Relaxed structures: Pm-3m TbZn(111) on P63/mmc Ti(0001)

1 cell of TbZn(111) on 3 of Ti(0001), with [1-10] along [1-100]; the film is strained by +1.2% and +1.2% in the plane and −0.6% along its normal. The learned potential PET-MAD placed the film on the substrate, for up to three pairs of terminations. DFT then relaxed up to 6 Å on each side of the interface, with the rest of the substrate held and the rest of the film rigid, and the same atoms of each slab alone.

The interface (6 Tb, 15 Ti and 6 Zn atoms), relaxed in r2SCAN+rVV10:
27
Lattice="0 5.0749 0 -4.395 -2.5375 0 0 0 35.84" pbc="T T F"
Ti -2.939 -1.69 6.916
Ti -1.474 0.847 6.916
Ti -0.009 3.385 6.916
Ti -2.93 1.691 9.087
Ti 0 1.691 9.087
Ti -1.465 4.228 9.087
Ti -2.93 -1.692 11.447
Ti -1.465 0.846 11.447
Ti 0 3.383 11.447
Ti -4.39 -0.845 13.783
Ti -1.476 -0.848 13.779
Ti -2.929 1.69 13.783
Ti -1.454 0.839 16.002
Ti -2.939 3.373 16.007
Ti -0.007 3.395 15.998
Zn -2.966 -0.007 18.122
Zn -1.496 2.55 18.453
Tb -0.034 0.005 18.944
Tb -2.975 -0.017 21.039
Zn -0.037 -0.021 22.032
Tb -1.506 2.52 22.941
Zn -2.972 -0.026 23.991
Tb -0.044 5.047 25.003
Zn -1.506 2.513 26.02
Tb -2.972 -0.026 27.048
Zn -0.043 5.048 28.11
Tb -1.51 2.514 28.952

The strained slab of Pm-3m TbZn(111) alone (6 Tb and 6 Zn atoms), relaxed in r2SCAN+rVV10:
12
Lattice="0 5.0749 0 -4.395 -2.5375 0 0 0 24" pbc="T T F"
Zn -2.955 -0.033 6.63
Tb -0.028 5.037 7.373
Zn -1.491 2.502 8.194
Tb -2.954 -0.032 9.412
Zn -0.025 5.044 10.375
Tb -1.487 2.512 11.39
Zn -2.954 -0.028 12.403
Tb -0.026 5.045 13.415
Zn -1.488 2.511 14.432
Tb -2.954 -0.028 15.46
Zn -0.025 5.046 16.522
Tb -1.492 2.512 17.363

The interface (6 Tb, 15 Ti and 6 Zn atoms), relaxed in r2SCAN+rVV10:
27
Lattice="0 5.0749 0 -4.395 -2.5375 0 0 0 35.84" pbc="T T F"
Ti -2.939 -1.69 6.951
Ti -1.474 0.847 6.951
Ti -0.009 3.385 6.951
Ti -2.93 1.691 9.122
Ti 0 1.691 9.122
Ti -1.465 4.228 9.122
Ti -2.93 -1.692 11.482
Ti -1.465 0.846 11.482
Ti 0 3.383 11.482
Ti -4.386 -1.019 13.789
Ti -1.613 -0.771 13.8
Ti -2.783 1.778 13.786
Ti -4.385 0.845 15.616
Ti -1.466 0.86 16.228
Ti -2.936 -1.689 16.308
Tb -0.001 3.379 18.2
Zn -1.464 0.841 18.937
Tb -2.93 3.377 20.038
Zn -4.393 0.842 21.189
Tb -1.463 0.843 22.064
Zn -2.935 3.364 23.074
Tb -0.01 3.364 24.131
Zn -1.472 0.828 25.15
Tb -2.941 3.363 26.13
Zn -0.009 3.367 27.309
Tb -1.475 0.827 28.204
Zn -2.94 3.364 28.872

The strained slab of Pm-3m TbZn(111) alone (6 Tb and 6 Zn atoms), relaxed in r2SCAN+rVV10:
12
Lattice="0 5.0749 0 -4.395 -2.5375 0 0 0 24" pbc="T T F"
Tb -0.02 3.36 6.668
Zn -1.484 0.825 7.518
Tb -2.938 3.376 8.598
Zn -0.002 3.384 9.596
Tb -1.463 0.855 10.602
Zn -2.932 -1.69 11.598
Tb -0.004 3.381 12.621
Zn -1.466 0.845 13.64
Tb -2.935 3.38 14.62
Zn -0.003 3.383 15.799
Tb -1.47 0.844 16.694
Zn -2.935 -1.695 17.362
